Relaxed structures from a DFT study of interstitial H in amorphous In-Ga-Zn oxide (In:Ga:Zn = 1:2:1)

They can include metastable forms and reference structures, such as a clean host or a free molecule. Learned potentials proposed many of the starting structures, and made any amorphous part.

A periodic cell (Ga36HIn18O99Zn18, charge -1), relaxed in HSE06:
172
Lattice="12.9681 0 0 0 12.9681 0 0 0 12.9681" pbc="T T T"
In 8.482 12.823 0.025
Ga 5.776 10.767 0.09
O 12.94 1.48 0.177
O 2.671 7.64 0.217
Ga 11.42 8.376 0.224
Ga 1.221 6.333 0.263
O 12.754 4.984 0.44
O 11.637 10.245 0.404
O 5.159 5.23 0.482
Zn 2.62 3.56 0.704
O 6.818 9.289 0.664
O 9.675 8.231 0.833
Ga 8.602 9.794 0.794
O 0.026 7.726 0.928
In 11.09 1.387 1.087
O 7.125 11.812 1.103
O 4.595 11.911 1.093
O 3.354 1.816 1.198
O 7.648 3.632 1.204
Ga 9.187 6.456 1.242
Ga 1.468 1.131 1.311
O 2.317 5.3 1.338
Zn 3.824 6.513 1.342
O 1.801 10.252 1.396
O 9.086 1.098 1.622
Ga 6.495 5 1.711
O 7.443 6.548 1.718
Ga 12.821 4.153 2.074
Ga 0.849 8.903 2.103
Ga 11.25 10.945 2.13
O 1.135 2.782 2.225
O 10.552 5.837 2.238
Zn 6.383 8.142 2.232
O 11.325 3.064 2.315
O 9.425 10.64 2.273
Ga 5.971 12.58 2.336
O 11.658 12.682 2.344
O 6.269 1.443 2.419
Ga 7.904 2.223 2.409
In 2.939 11.597 2.542
O 4.603 7.57 2.734
O 1.305 12.87 2.689
Zn 4.407 1.924 2.823
O 12.284 9.649 2.983
O 1.73 7.893 3.341
O 6.09 4.586 3.411
O 4.304 0.026 3.469
O 0.415 4.797 3.751
O 7.38 8.744 3.753
O 6.684 11.74 3.823
Ga 12.75 0.174 3.906
O 8.74 2.991 3.851
O 3.624 3.273 3.919
Ga 3.46 8.404 3.885
Ga 10.59 2.808 3.985
Ga 10.572 5.994 4.024
O 3.567 10.249 3.965
In 8.344 10.544 4.129
In 1.637 3.119 4.269
Zn 0.684 6.631 4.33
O 11.26 1.262 4.607
O 8.86 6.215 4.621
O 11.766 7.232 4.635
Ga 11.696 9.104 4.642
Ga 4.822 4.325 4.751
O 1.095 1.217 4.91
O 11.005 4.378 4.977
In 7.692 4.459 4.968
Ga 7.678 7.613 5.146
O 9.984 9.457 5.063
O 12.219 11.8 5.068
In 5.297 12.38 5.166
O 6.086 3.254 5.596
O 6.485 6.237 5.569
O 3.37 8.235 5.737
Zn 10.545 12.664 5.776
O 8.779 11.599 5.923
Zn 3.159 10.169 5.966
H 9.867 4.176 6.094
O 12.853 9.242 6.086
Ga 1.984 0.308 6.186
O 4.045 5.194 6.22
O 1.742 11.438 6.239
O 1.512 3.67 6.329
O 0.812 6.411 6.307
In 12.598 4.569 6.421
O 3.784 0.354 6.505
O 7.755 8.919 6.502
O 9.134 3.763 6.626
O 6.276 0.469 6.701
Zn 2.731 6.726 6.693
O 4.996 10.809 6.671
Ga 12.915 11.009 6.688
Ga 9.455 9.962 6.86
Ga 5.577 5.916 7.125
O 9.699 0.792 7.187
In 12.333 7.638 7.279
O 11.139 11.157 7.338
In 5.692 2.483 7.425
Zn 6.099 9.298 7.429
In 9.029 6.593 7.536
Ga 10.109 2.462 7.576
O 11.919 2.869 7.574
O 11.398 5.772 7.686
In 7.987 12.712 7.729
O 1.06 0.644 7.777
Ga 2.583 3.996 7.789
O 10.331 8.415 7.795
Ga 4.811 12.34 7.803
O 5.358 7.479 8.02
O 6.219 4.542 8.117
O 3.835 2.734 8.33
O 2.651 5.749 8.434
O 8.672 10.731 8.495
O 0.685 11.007 8.648
Ga 0.208 2.027 8.694
O 7.076 2.057 8.925
Zn 10.458 11.752 8.978
O 6.239 12.323 9.018
Ga 1.837 12.394 9.007
O 3.564 11.775 9.054
O 1.379 3.382 9.19
O 9.726 3.057 9.307
In 7.771 4.028 9.332
Zn 10.784 4.772 9.274
O 12.753 8.23 9.28
O 5.989 9.547 9.507
O 9.048 5.721 9.584
Ga 5.454 7.814 9.832
In 10.449 8.519 9.873
O 9.227 12.916 9.85
Ga 0.193 9.963 10.041
O 12.267 1.502 10.236
Ga 2.957 6 10.219
O 1.883 0.731 10.281
O 11.268 10.389 10.316
Zn 4.815 10.976 10.309
In 3.232 2.472 10.371
O 3.686 7.692 10.432
In 7.799 10.406 10.373
In 6.54 0.811 10.527
Zn 12.78 6.741 10.556
O 8.567 8.494 10.613
O 12.003 4.915 10.695
In 10.202 1.539 10.759
O 4.066 4.629 10.753
O 6.314 6.672 10.965
Zn 0.66 4.006 11.088
Zn 8.303 6.65 11.191
O 4.691 1.278 11.273
O 7.072 4.053 11.324
O 1.44 6.018 11.303
O 1.473 9.647 11.318
O 11.365 7.648 11.54
O 6.473 11.644 11.489
O 12.885 11.879 11.504
Ga 0.551 0.682 11.573
Ga 5.578 5.118 11.656
Ga 3.029 8.777 11.838
O 7.964 1.532 11.864
O 1.973 2.98 11.938
Ga 11.108 11.357 11.95
O 4.352 10.041 11.976
O 9.117 10.82 12.25
O 10.518 0.096 12.401
O 10.164 2.97 12.36
Zn 11.046 4.785 12.436
Ga 8.351 3.389 12.502
O 9.2 5.537 12.587
Zn 1.263 11.078 12.719
Zn 3.894 0.462 12.812
O 2.03 12.87 12.885
